Relaxed structures from a DFT study of the aqueous cleavage of the Ti-O bond of Ti(OH)3-OSi(OH)3 (a cluster model of a silicate of Ti) by F⁻; 3 further explicit waters

They can include metastable forms and fragments. Learned potentials proposed many of the starting structures.

The reactants' complex (1 F, 12 H, 10 O, 1 Si and 1 Ti atoms, charge -1, singlet), relaxed in B3LYP-D4 in a continuum of water:
25
pbc="F F F"
O 2.804 0.306 -0.705
Si 2.047 0.061 0.712
O 1.138 1.381 1.085
O 3.275 -0.159 1.779
O 1.061 -1.238 0.673
Ti -0.438 -1.94 -0.129
O -1.883 -0.992 0.471
O -0.232 -1.667 -1.871
O -0.649 -3.711 0.308
F 1.151 0.25 -2.679
O -2.671 1.037 -1.093
O -1.053 0.721 2.491
O -0.201 2.117 -1.377
H 2.222 0.291 -1.523
H 0.332 1.214 1.647
H 3.061 -0.22 2.721
H -2.245 -0.256 -0.103
H 0.325 -0.899 -2.262
H -0.376 -4.439 -0.273
H -3.233 1.683 -0.638
H -1.789 1.487 -1.202
H -1.433 0.081 1.841
H -1.719 1.419 2.581
H 0.227 2.012 -0.503
H 0.278 1.462 -1.95

The products' complex (1 F, 12 H, 10 O, 1 Si and 1 Ti atoms, charge -1, singlet), relaxed in B3LYP-D4 in a continuum of water:
25
pbc="F F F"
O -1.527 1.863 2.96
Si -0.891 1.239 1.578
O -0.09 2.517 0.964
O 0.184 0.036 1.88
O -2.131 0.698 0.672
Ti -0.247 -1.122 -2.242
O -1.899 -1.039 -1.321
O 0.154 0.46 -2.646
O 1.028 -1.83 -1.09
F -0.392 -2.182 -3.748
O 2.548 -0.022 0.359
O 1.554 2.112 -1.128
O -0.229 -2.529 1.253
H -2.145 1.31 3.46
H 0.516 2.394 0.188
H -0.068 -0.914 1.714
H -2.233 -1.885 -0.979
H -2 0.05 -0.078
H 1.039 1.548 -1.776
H 1.672 -1.225 -0.644
H 1.812 0.024 1.008
H 2.407 0.78 -0.188
H 1.904 2.864 -1.627
H 0.19 -2.402 0.364
H -1.154 -2.746 1.064

An intermediate (1 F, 12 H, 10 O, 1 Si and 1 Ti atoms, charge -1, singlet), relaxed in B3LYP-D4 in a continuum of water:
25
pbc="F F F"
O 0.055 3.723 -0.719
Si 0.034 2.226 -0.039
O 1.454 1.432 -0.283
O -0.134 2.538 1.554
O -1.188 1.331 -0.619
Ti -1.977 -0.334 -0.849
O -0.882 -1.389 -1.587
O 1.452 -0.24 -2.376
O -2.427 -1.002 0.836
F -3.473 -0.157 -1.911
O 0.716 -2.828 0.097
O 1.691 -0.721 1.6
O -0.669 0.163 2.741
H 0.218 3.788 -1.671
H 1.511 0.84 -1.085
H -0.361 1.736 2.097
H 1.382 -3.273 -0.448
H 0.615 -0.721 -2.146
H -1.344 -0.221 2.138
H -2.262 -1.935 1.048
H 0.135 -2.348 -0.546
H 1.723 0.028 0.968
H 1.397 -1.49 1.055
H 2.155 -0.902 -2.293
H 0.179 -0.242 2.435

An intermediate (1 F, 12 H, 10 O, 1 Si and 1 Ti atoms, charge -1, singlet), relaxed in B3LYP-D4 in a continuum of water:
25
pbc="F F F"
O 1.125 -2.105 0.611
Si -0.394 -1.998 0.043
O -1.55 -2.149 1.175
O -0.453 -3.194 -1.074
O -0.672 -0.513 -0.652
Ti -1.343 1.46 0.228
O -1.431 1.977 -1.58
O 0.183 1.707 0.931
O -2.501 0.238 1.201
F -2.327 2.923 0.832
O 2.349 1.712 -0.699
O 1.658 -0.079 2.276
O 0.97 0.281 -2.526
H 1.386 -1.4 1.268
H -2.034 -1.271 1.32
H -1.3 -3.365 -1.512
H -0.722 1.74 -2.199
H -0.053 -0.278 -1.414
H -2.962 0.602 1.972
H 1.58 1.74 -0.068
H 3.033 1.206 -0.235
H 1.27 -0.225 3.152
H 1.09 0.621 1.85
H 1.493 -0.408 -2.962
H 1.602 0.775 -1.937
